Relaxed crystal structures

KAgS (Pnma), relaxed in r2SCAN:
{"group": "Pnma", "cell": {"a": 10.613, "b": 5.737, "c": 6.246}, "sites": [["K", "4c", 0.152, 0.25, 0.472], ["Ag", "4a", 0, 0, 0], ["S", "4c", 0.3999, 0.25, 0.7501]]}

Li5YS4 (Immm), relaxed in r2SCAN:
{"group": "Immm", "cell": {"a": 3.898, "b": 7.082, "c": 13.389}, "sites": [["Li", "2a", 0, 0, 0], ["Li", "8l", 0, 0.2126, 0.3214], ["Y", "2d", 0.5, 0, 0.5], ["S", "4h", 0, 0.2643, 0.5], ["S", "4j", 0.5, 0, 0.2909]]}

Li5YS4 (P2/m), relaxed in r2SCAN:
{"group": "P2/m", "cell": {"a": 6.807, "b": 3.971, "c": 6.453, "beta": 90.66}, "sites": [["Y", "1a", 0, 0, 0], ["Li", "1e", 0.5, 0.5, 0], ["Li", "2m", 0.3441, 0, 0.634], ["Li", "2n", 0.824, 0.5, 0.6233], ["S", "2m", 0.3254, 0, 0.2488], ["S", "2n", 0.8362, 0.5, 0.2397]]}

Li5YS4 (P2/m), relaxed in r2SCANh:
{"group": "P2/m", "cell": {"a": 6.799, "b": 3.969, "c": 6.446, "beta": 90.67}, "sites": [["Y", "1a", 0, 0, 0], ["Li", "1e", 0.5, 0.5, 0], ["Li", "2m", 0.3443, 0, 0.6341], ["Li", "2n", 0.8239, 0.5, 0.623], ["S", "2m", 0.3253, 0, 0.249], ["S", "2n", 0.8363, 0.5, 0.2396]]}

Y4PtS2 (Cmcm), relaxed in r2SCAN:
{"group": "Cmcm", "cell": {"a": 3.829, "b": 12.782, "c": 13.63}, "sites": [["Y", "4a", 0, 0, 0], ["Y", "4c", 0, 0.4473, 0.25], ["Y", "8f", 0, 0.2821, 0.6246], ["Pt", "4c", 0, 0.1099, 0.25], ["S", "8f", 0, 0.3618, 0.0614]]}
